Relaxed crystal structures

CuScO2 (R-3m), relaxed in r2SCAN:
{"group": "R-3m", "cell": {"a": 3.177, "c": 14.776}, "sites": [["Cu", "3a", 0, 0, 0], ["Sc", "3b", 0, 0, 0.5], ["O", "6c", 0, 0, 0.2394]]}

MgSc10Hf4O24 (P-1), no spin, relaxed in r2SCAN:
{"group": "P-1", "cell": {"a": 6.107, "b": 6.14, "c": 12.389, "alpha": 96.28, "beta": 96.76, "gamma": 96.36}, "sites": [["Mg", "1c", 0, 0.5, 0], ["Sc", "2i", 0.1081, 0.1558, 0.4114], ["Sc", "2i", 0.1713, 0.3833, 0.6888], ["Sc", "2i", 0.2756, 0.4571, 0.2051], ["Sc", "2i", 0.4213, 0.7311, 0.9625], ["Hf", "2i", 0.053, 0.065, 0.8766], ["Hf", "2i", 0.372, 0.7002, 0.4514], ["Sc", "2i", 0.4662, 0.9608, 0.742], ["O", "2i", 0.0095, 0.3737, 0.8388], ["O", "2i", 0.0949, 0.8169, 0.9833], ["O", "2i", 0.0856, 0.8287, 0.4642], ["O", "2i", 0.1119, 0.4509, 0.3446], ["O", "2i", 0.1381, 0.032, 0.7114], ["O", "2i", 0.2223, 0.1158, 0.1991], ["O", "2i", 0.3173, 0.4634, 0.0432], ["O", "2i", 0.3138, 0.4421, 0.5442], ["O", "2i", 0.3826, 0.6455, 0.787], ["O", "2i", 0.463, 0.7199, 0.2965], ["O", "2i", 0.4013, 0.0633, 0.9046], ["O", "2i", 0.4414, 0.105, 0.4143]]}
